Relaxed surfaces of BaNa3Mo4O12 (Im-3)

Miller indices refer to the conventional cell with roughly a = 7.8 Å. A slab's termination, or an adsorbate's site, needn't be the most stable one. Unless it was free, the lattice is the bulk crystal's, which may come from another functional.

A (100) slab (3 Ba, 12 Mo, 9 Na and 36 O atoms, net moment 2.6 μB), relaxed in r2SCAN with the first 20 atoms held:
60
Lattice="7.8036 0 0 0 7.8036 0 0 0 25.6869" pbc="T T F"
O 0 1.822 11.802
O 1.818 3.902 11.805
O 5.985 3.902 11.805
O 0 5.981 11.802
Mo 1.951 1.951 11.934
Mo 5.853 1.951 11.934
Mo 1.951 5.853 11.934
Mo 5.853 5.853 11.934
O 2.083 0 12.063
O 5.72 0 12.063
O 3.902 2.08 12.067
O 3.902 5.724 12.067
Ba 0 0 13.885
Na 3.902 0 13.885
O 1.822 2.083 13.885
O 5.981 2.083 13.885
Na 0 3.902 13.885
Na 3.902 3.902 13.885
O 1.822 5.72 13.885
O 5.981 5.72 13.885
O 1.958 0 7.86
O 5.846 0 7.86
O 3.902 1.968 7.883
O 3.902 5.836 7.883
O 0 1.916 8.027
O 1.906 3.902 8.033
O 5.898 3.902 8.033
O 0 5.888 8.027
Mo 1.941 1.917 8.08
Mo 5.862 1.917 8.08
Mo 1.941 5.887 8.08
Mo 5.862 5.887 8.08
Na 0 0 9.911
O 2.05 1.813 9.943
O 5.754 1.813 9.943
Na 0 3.902 9.948
Ba 3.902 3.902 9.936
O 2.05 5.991 9.943
O 5.754 5.991 9.943
Na 3.902 0 9.972
O 2.082 0 15.687
O 5.721 0 15.687
O 3.902 2.094 15.673
O 3.902 5.709 15.673
Mo 1.969 1.953 15.869
Mo 5.834 1.953 15.869
Mo 1.969 5.85 15.869
Mo 5.834 5.85 15.869
O 0 1.847 15.972
O 1.865 3.902 15.964
O 5.939 3.902 15.964
O 0 5.956 15.972
Na 0 3.902 17.388
Na 3.902 0 17.504
Na 0 0 17.568
O 2.135 1.841 17.705
O 5.668 1.841 17.705
O 2.135 5.963 17.705
O 5.668 5.963 17.705
Ba 3.902 3.902 17.897

A (111) slab (5 Ba, 20 Mo, 15 Na and 60 O atoms, net moment 9.8 μB), relaxed in r2SCAN with the first 36 atoms held:
100
Lattice="11.0359 0 0 5.518 9.5574 0 0 0 27.0677" pbc="T T F"
O 8.274 0.107 12.257
O 1.473 2.338 12.257
O 6.806 7.112 12.257
Ba 0 0 12.408
Na 5.518 0 12.408
O 4.23 2.229 12.405
O 6.991 2.549 12.405
Na 2.759 4.779 12.408
O 5.333 4.78 12.405
Na 8.277 4.779 12.408
O 11.221 4.777 12.41
O 9.563 7.009 12.41
O 12.324 7.329 12.41
O 9.748 2.445 12.558
O 15.081 7.219 12.558
O 8.28 9.451 12.558
Mo 2.759 1.593 13.534
Mo 8.277 1.593 13.534
Mo 5.518 6.372 13.534
Mo 11.036 6.372 13.534
O 6.806 0.741 14.509
O 2.756 3.292 14.509
O 6.991 5.524 14.509
O 9.563 0.637 14.662
O 1.288 0.957 14.662
Ba 5.518 3.186 14.66
Na 11.036 3.186 14.66
O 9.748 5.414 14.658
O 12.509 5.734 14.658
O 5.703 7.963 14.662
Na 8.277 7.964 14.66
O 10.851 7.966 14.658
Na 13.795 7.964 14.66
O 4.045 0.848 14.811
O 8.28 3.079 14.811
O 4.23 5.631 14.811
O 5.314 0.596 7.531
O 7.628 4.152 7.531
Ba 5.375 3.317 7.563
O 13.245 4.556 7.557
O 15.968 9.255 7.614
Na 11.353 3.439 7.804
Na 14.512 7.675 8.138
O 1.516 1.412 8.173
O 9.927 5.188 8.159
O 4.451 5.595 8.486
Mo 0.348 0.362 8.927
Mo 8.386 4.813 9.015
Mo 2.927 4.744 9.143
Mo 5.62 0.039 9.162
O 12.581 8.518 9.528
O 8.134 6.453 9.833
O 3.983 3.366 9.883
O 10.57 1.58 10.045
O 12.269 3.878 9.991
O 6.741 4.092 10.038
O 6.934 8.949 10.048
O 5.911 1.522 10.17
Ba 11.039 6.335 10.153
O 15.227 8.475 10.176
O 9.768 8.845 10.159
Na 5.666 6.398 10.255
Na 2.829 1.513 10.418
O 9.394 3.973 10.379
O 13.7 6.143 10.37
Na 8.298 1.797 10.514
Mo 5.557 3.197 11.273
Mo 11.052 3.212 11.332
Mo 8.252 7.943 11.273
Mo 13.862 7.956 11.3
Mo 2.749 4.763 15.744
Mo 11.026 0.008 15.816
Mo 8.334 4.73 15.781
Mo 11.086 9.523 15.809
Na 5.775 6.422 16.536
Na 2.81 1.559 16.62
O 12.177 3.776 16.615
Na 8.283 1.63 16.678
O 8.291 6.556 16.811
O 12.654 8.567 16.813
O 3.964 3.621 16.998
O 9.476 3.999 17.019
O 6.702 4.3 17.007
O 7.042 9.015 16.969
O 5.91 1.573 17.137
Ba 10.985 6.177 17.102
O 15.46 8.289 17.071
O 10.434 1.447 17.269
O 9.915 8.791 17.398
O 13.698 5.991 17.552
Mo 5.514 3.193 17.938
Mo 13.927 7.798 17.867
Mo 8.296 8.081 17.873
Mo 11.38 2.868 17.977
O 1.782 2.101 18.62
O 11.025 4.058 19.206
Na 2.841 4.051 19.456
O 8.054 7.75 19.523
O 13.769 8.163 19.521
O 5.094 3.497 19.592

A (301) slab (5 Ba, 20 Mo, 15 Na and 60 O atoms, net moment 5.8 μB), relaxed in r2SCAN with the first 40 atoms held:
100
Lattice="7.8036 0 0 3.9018 12.3385 0 0 0 28.1385" pbc="T T F"
O 7.804 11.269 12.011
Na 3.902 4.935 12.096
Ba 7.804 4.935 12.096
Mo 5.853 11.105 12.096
Mo 9.754 11.105 12.096
O 3.902 10.941 12.181
O 1.818 0.576 12.835
O 5.985 0.576 12.835
O 5.981 6.912 12.755
O 9.626 6.912 12.755
O 3.902 2.387 13.164
Mo 1.951 2.468 13.33
Mo 5.853 2.468 13.33
Na 3.902 8.637 13.33
Na 7.804 8.637 13.33
O 7.804 2.548 13.497
O 2.083 4.359 13.825
O 5.72 4.359 13.825
O 5.981 10.362 13.905
O 9.626 10.362 13.905
O 3.902 6.333 14.479
Na 0 0 14.564
Ba 3.902 0 14.564
O 7.804 6.005 14.649
Mo 1.951 6.169 14.564
Mo 5.853 6.169 14.564
O 2.08 1.976 15.223
O 5.724 1.976 15.223
O 5.985 7.979 15.303
O 9.622 7.979 15.303
O 3.902 9.791 15.631
Na 3.902 3.702 15.798
Na 7.804 3.702 15.798
Mo 5.853 9.871 15.798
Mo 9.754 9.871 15.798
O 7.804 9.951 15.964
O 5.72 11.762 16.293
O 9.887 11.762 16.293
O 2.08 5.427 16.373
O 5.724 5.427 16.373
O 5.427 11.398 7.414
O 10.179 11.397 7.414
O 6.051 2.001 8.449
Mo 2.137 0.225 8.532
Mo 5.668 0.228 8.531
O 1.748 1.996 8.459
Na 7.801 6.493 8.642
Na 3.904 6.203 8.931
O 5.731 7.788 9.012
O 9.877 7.783 9.009
Ba 3.901 9.804 9.2
O 7.805 12.106 9.15
O 3.902 3.605 9.396
O 7.802 3.988 9.372
Mo 1.947 3.673 9.621
Mo 5.855 3.674 9.619
Na 7.802 9.761 9.879
O 5.471 11.941 10.215
O 10.14 11.95 10.213
O 2.112 5.491 10.388
O 5.691 5.489 10.388
O 7.805 7.353 10.75
Mo 5.842 7.438 10.845
Mo 9.765 7.44 10.842
O 3.9 7.528 11.024
Na 3.905 1.255 11.137
Na 7.804 1.13 11.203
O 1.827 2.885 11.342
O 5.975 2.889 11.345
O 5.964 9.326 11.281
O 9.643 9.32 11.277
O 7.8 1.406 16.926
Na 7.768 7.052 16.928
Ba 3.936 7.344 17.02
O 3.906 1.05 17.116
Mo 1.935 1.21 17.053
Mo 5.859 1.217 17.072
O 2.071 3.027 17.663
O 5.733 3.025 17.711
O 9.898 9.514 17.763
O 5.687 9.53 17.855
Na 3.919 11.245 18.046
O 7.79 4.778 18.124
Na 7.706 11.148 18.195
Mo 1.951 4.819 18.33
O 3.896 4.98 18.341
Mo 5.845 4.88 18.392
O 9.552 6.764 18.744
O 6.04 0.546 18.773
O 1.784 0.58 18.771
O 5.964 6.823 18.89
Na 3.89 2.639 19.253
Mo 9.713 8.496 19.288
Mo 5.867 8.634 19.538
O 7.884 8.844 19.505
O 3.735 8.508 19.629
Ba 7.792 2.363 19.687
O 1.91 4.175 19.983
O 5.883 4.206 20.019
O 5.789 9.404 21.044

A (110) slab (2 Ba, 8 Mo, 6 Na and 24 O atoms, net moment 0.1 μB), relaxed in r2SCAN with the first 16 atoms held:
40
Lattice="6.7581 0 0 -2.2527 6.3716 0 0 0 26.6512" pbc="T T F"
Mo 1.126 1.593 11.947
Na 4.505 1.593 11.947
O 2.102 3.292 11.95
Na 0 4.779 11.947
Mo 3.379 4.779 11.947
O -2.102 6.265 11.945
O -0.151 2.338 13.233
O 2.251 5.734 13.233
O 2.255 0.957 13.418
O 4.355 3.927 13.418
O 0.002 4.777 14.522
Ba 0 0 14.706
Mo 3.379 0 14.706
Mo -1.126 3.186 14.706
Na 2.253 3.186 14.706
O 4.503 1.594 14.891
O 2.768 0.371 7.867
O 5.078 3.638 7.867
Ba 2.453 3.044 8.752
O 4.607 1.521 9.405
Mo -1.027 3.106 9.4
Na -1.893 6.117 9.4
Mo 1.235 6.304 9.4
O 0.243 4.607 9.521
O 0.388 1.97 9.961
O 2.777 5.349 9.961
O 2.522 0.661 10.786
O 4.723 3.773 10.786
O 0.223 2.416 16.028
O 2.302 5.356 16.028
O 2.423 0.411 16.544
O 4.925 3.95 16.544
O 2.544 2.98 17.18
Na 4.527 1.578 17.296
Na 0.237 4.611 17.339
O 6.627 0.093 17.382
Mo 1.182 1.588 17.397
Mo 3.402 4.728 17.397
O 0.86 2.002 19.017
O 2.905 4.893 19.017

A (211) slab (4 Ba, 16 Mo, 12 Na and 48 O atoms, net moment 3.2 μB), relaxed in r2SCAN with the first 25 atoms held:
80
Lattice="6.7581 0 0 0 11.0359 0 0 0 28.4365" pbc="T T F"
O 4.355 8.274 11.933
O 0.002 9.563 12.464
O 6.607 6.806 12.568
O 0.151 4.045 12.674
O 0.002 1.288 12.784
Na 2.253 2.759 13.42
Mo 5.632 2.759 13.42
O 2.255 5.703 13.418
Na 2.253 8.277 13.42
Mo 5.632 8.277 13.42
O 2.251 10.851 13.421
O 4.503 4.23 14.055
O 4.355 1.473 14.165
O 4.656 9.748 14.272
O 4.503 6.991 14.375
O 0.151 8.28 14.906
Na 0 0 15.012
Mo 3.379 0 15.012
Ba 0 5.518 15.012
Mo 3.379 5.518 15.012
O 6.607 2.756 15.119
O 2.255 4.045 15.65
O 2.102 1.288 15.753
O 2.404 9.563 15.86
O 2.255 6.806 15.97
O 6.45 5.72 7.397
O 6.593 11.011 7.369
Ba 2.13 5.551 8.41
O 2.531 8.223 8.535
Na 1.946 0.308 8.601
O 4.383 3.937 8.823
Mo 5.525 5.347 8.834
Mo 5.582 11.017 8.77
O 1.964 2.786 8.924
O 4.197 1.145 9.158
O 4.91 9.411 9.45
O 4.482 6.651 9.66
O 0.071 5.249 10.147
Mo 3.31 8.276 10.126
O 0.018 0.332 10.164
Mo 3.266 2.759 10.173
Na 6.717 8.21 10.507
Na 0.169 2.752 10.57
O 2.263 9.806 10.798
O 2.043 7.021 10.923
O 2.493 4.302 11.071
O 2.275 1.519 11.285
O 4.701 2.75 11.569
Mo 1.157 0.006 11.874
Mo 1.173 5.528 11.858
Ba 4.49 11.032 11.85
Na 4.386 5.646 11.994
Na 4.467 2.726 16.421
Na 4.647 8.433 16.367
Mo 1.118 2.756 16.522
O 4.494 0.168 16.628
Mo 1.063 8.301 16.554
O 4.517 5.211 16.677
O 6.732 9.788 17.194
O 6.523 7.007 17.264
O 0.257 4.237 17.503
O 0.065 1.485 17.574
Na 2.201 5.505 17.941
O 2.604 2.791 17.992
Mo 5.754 0.132 18.282
Mo 5.782 5.443 18.329
Ba 2.331 0.104 18.369
O 1.907 8.347 18.52
O 4.128 6.456 19.048
O 4.602 1.254 19.115
O 4.588 9.492 19.086
Mo 3.509 8.08 19.29
O 5.022 3.839 19.447
Mo 3.294 3.153 19.642
O 6.668 6.081 19.672
O 0.106 10.813 19.677
Na 0.006 8.443 19.799
Na 0.04 2.467 20.081
O 2.373 4.543 20.056
O 2.607 1.946 20.71

A (310) slab (5 Ba, 20 Mo, 15 Na and 60 O atoms, net moment 3.7 μB), relaxed in r2SCAN with the first 40 atoms held:
100
Lattice="7.8036 0 0 -3.9018 12.3385 0 0 0 28.2235" pbc="T T F"
O 0 12.254 12.014
Mo 1.951 0 12.178
Mo 5.853 0 12.178
Na 0 6.169 12.178
Na 3.902 6.169 12.178
O 0 0.085 12.342
O -1.818 8.142 12.835
O 1.818 8.142 12.835
O 2.08 1.809 12.92
O 5.724 1.809 12.92
O 3.902 3.868 13.331
Mo 1.951 3.702 13.412
Mo 5.853 3.702 13.412
Na 0 9.871 13.412
Ba 3.902 9.871 13.412
O 0 3.535 13.492
O 1.822 5.594 13.903
O 5.981 5.594 13.903
O -1.818 11.599 13.988
O 1.818 11.599 13.988
O 3.902 7.318 14.481
Na 0 1.234 14.645
Na 3.902 1.234 14.645
Mo -1.951 7.403 14.645
Mo 1.951 7.403 14.645
O 0 7.488 14.81
O 2.083 3.207 15.303
O 5.72 3.207 15.303
O -2.08 9.212 15.388
O 2.08 9.212 15.388
O 3.902 11.271 15.799
Ba 0 4.935 15.879
Na 3.902 4.935 15.879
Mo -1.951 11.105 15.879
Mo 1.951 11.105 15.879
O 0 10.938 15.96
O 2.08 0.659 16.371
O 5.724 0.659 16.371
O -2.083 6.664 16.456
O 2.083 6.664 16.456
O 2.122 5.899 8.088
O 5.683 5.906 8.096
O -0.011 1.241 8.244
Ba 0.002 7.486 8.311
O 3.921 1.072 8.423
Mo 1.923 1.373 8.542
Mo 5.883 1.386 8.557
Na 3.901 7.386 8.681
O 2.04 3.182 8.846
O 5.768 3.184 8.851
O -2.103 9.004 9.107
O 2.103 9.015 9.114
O 0.001 4.955 9.518
Mo 1.944 5.022 9.621
Mo 5.861 5.033 9.633
Na 3.907 10.882 9.842
O 3.9 5.022 9.935
Na -0.007 11.079 10
O 1.822 0.573 10.224
O 5.987 0.603 10.248
O -1.775 6.724 10.574
O 1.774 6.723 10.561
O 0 8.803 10.814
Ba 3.896 2.525 10.932
Mo -1.945 8.636 10.906
Mo 1.945 8.63 10.909
Na 0.001 2.591 11.115
O 3.902 8.452 11.057
O -2.075 10.499 11.427
O 2.074 10.512 11.428
O 1.807 4.147 11.474
O 5.996 4.149 11.474
Na -0.002 8.704 16.803
O 0.001 2.381 16.943
Na 3.904 8.65 16.862
Mo 1.963 2.389 17.126
Mo 5.84 2.394 17.124
O 3.9 2.489 17.246
O -2.08 10.655 17.857
O 2.085 10.685 17.87
O 1.835 4.304 18.016
O 5.969 4.298 17.995
Na -0.004 0.018 18.185
O 0.012 6.301 18.212
Mo -1.95 6.211 18.276
Mo 1.958 6.211 18.263
O 3.895 6.054 18.411
Ba 0.001 12.31 18.72
O 1.831 1.727 18.86
O 5.967 1.737 18.859
O -0.004 9.47 19.004
Na 3.906 3.779 19.12
Na 0 3.166 19.274
O 3.91 9.38 19.268
Mo -1.972 9.53 19.394
Mo 1.968 9.544 19.4
O -1.925 7.624 19.529
O 1.935 7.62 19.503
O -1.822 10.52 20.763
O 1.826 10.526 20.772

A (321) slab (5 Ba, 20 Mo, 15 Na and 60 O atoms, net moment 4.8 μB), relaxed in r2SCAN with the first 41 atoms held:
100
Lattice="6.7581 0 0 -2.2527 16.8577 0 0 0 27.5473" pbc="T T F"
O 4.508 16.738 11.586
O -0.002 15.171 11.934
O 0.151 2.608 11.999
O 4.355 6.901 12.071
O 2.251 11.2 12.141
O -0.151 5.34 12.417
Na 2.253 1.204 12.488
Mo 5.632 1.204 12.488
Mo 1.126 9.633 12.488
Ba 4.505 9.633 12.488
O 2.404 13.926 12.56
O 0.002 8.066 12.836
O 4.656 12.365 12.905
O 2.255 4.095 13.043
O 2.102 16.658 12.977
O 4.503 2.528 13.391
Na 2.253 6.623 13.531
Mo 5.632 6.623 13.531
Mo 1.126 15.051 13.531
Na 4.505 15.051 13.531
O 0.002 10.717 13.672
O 2.251 9.15 14.019
O 0.151 13.445 14.085
O 6.607 0.88 14.157
O 4.503 5.179 14.227
O -0.151 16.177 14.502
Ba 0 3.612 14.574
Mo 3.379 3.612 14.574
O 4.656 7.906 14.646
Mo -1.126 12.041 14.574
Na 2.253 12.041 14.574
O 2.255 2.045 14.921
O 0.151 6.344 14.991
O 4.355 10.638 15.063
O 2.255 14.932 15.129
O 4.503 13.365 15.476
Mo 1.126 0.602 15.617
Na 4.505 0.602 15.617
Na 0 9.031 15.617
Mo 3.379 9.031 15.617
O 2.255 4.697 15.757
O -0.177 5.41 7.265
Ba 2.18 4.598 7.948
O 2.338 1.919 7.983
O -0.13 10.443 8.079
O 4.536 3.234 8.342
Mo 5.581 4.725 8.557
O -1.928 16.042 8.879
O 4.244 5.924 9.026
Na 0.142 1.565 9.281
Mo -1.168 10.161 9.441
Mo 3.286 1.843 9.484
Na 1.94 10.731 9.493
O 0.171 3.966 9.591
O 4.8 8.513 9.693
O 2.068 12.935 10.124
O 2.329 0.395 10.231
O 4.315 11.31 10.151
Ba 2.244 15.513 10.226
O 4.872 1.36 10.417
Mo 3.353 7.172 10.415
O 2.64 3.23 10.519
Mo -1.236 15.677 10.462
O 1.914 5.868 10.569
Na 0.007 7.22 10.689
O 4.54 14.083 10.763
O -0.015 10.195 10.893
O 2.226 8.58 11.191
Mo 1.115 4.222 11.432
Mo 3.355 12.662 11.422
Na 0.131 12.668 11.735
Na 4.384 4.322 11.793
O 4.521 3.032 16.131
O 2.377 7.39 16.108
O 4.604 15.966 16.365
O 1.97 10.161 16.466
O -0.369 11.716 16.544
Mo 1.095 6.128 16.554
Mo 3.459 14.507 16.787
O 0.132 1.843 16.897
Ba 0.063 14.532 16.9
O 2.213 12.866 17.044
O 2.57 0.374 17.071
O -0.011 4.508 17.128
O 4.298 9.019 17.161
Na 2.146 3.228 17.546
Mo 1.156 11.399 17.527
Na 4.348 11.467 17.542
Mo 5.553 3.145 17.679
O 0.292 7.039 17.813
O 2.392 15.636 17.755
Na 4.772 6.807 17.879
O 4.508 13.852 18.078
O 4.522 4.173 18.638
Na 6.644 0.027 18.655
O 4.882 1.424 18.733
Mo 3.231 0.571 18.772
O 1.108 11.137 19.207
O 2.131 1.795 19.322
O 0.562 16.041 19.705
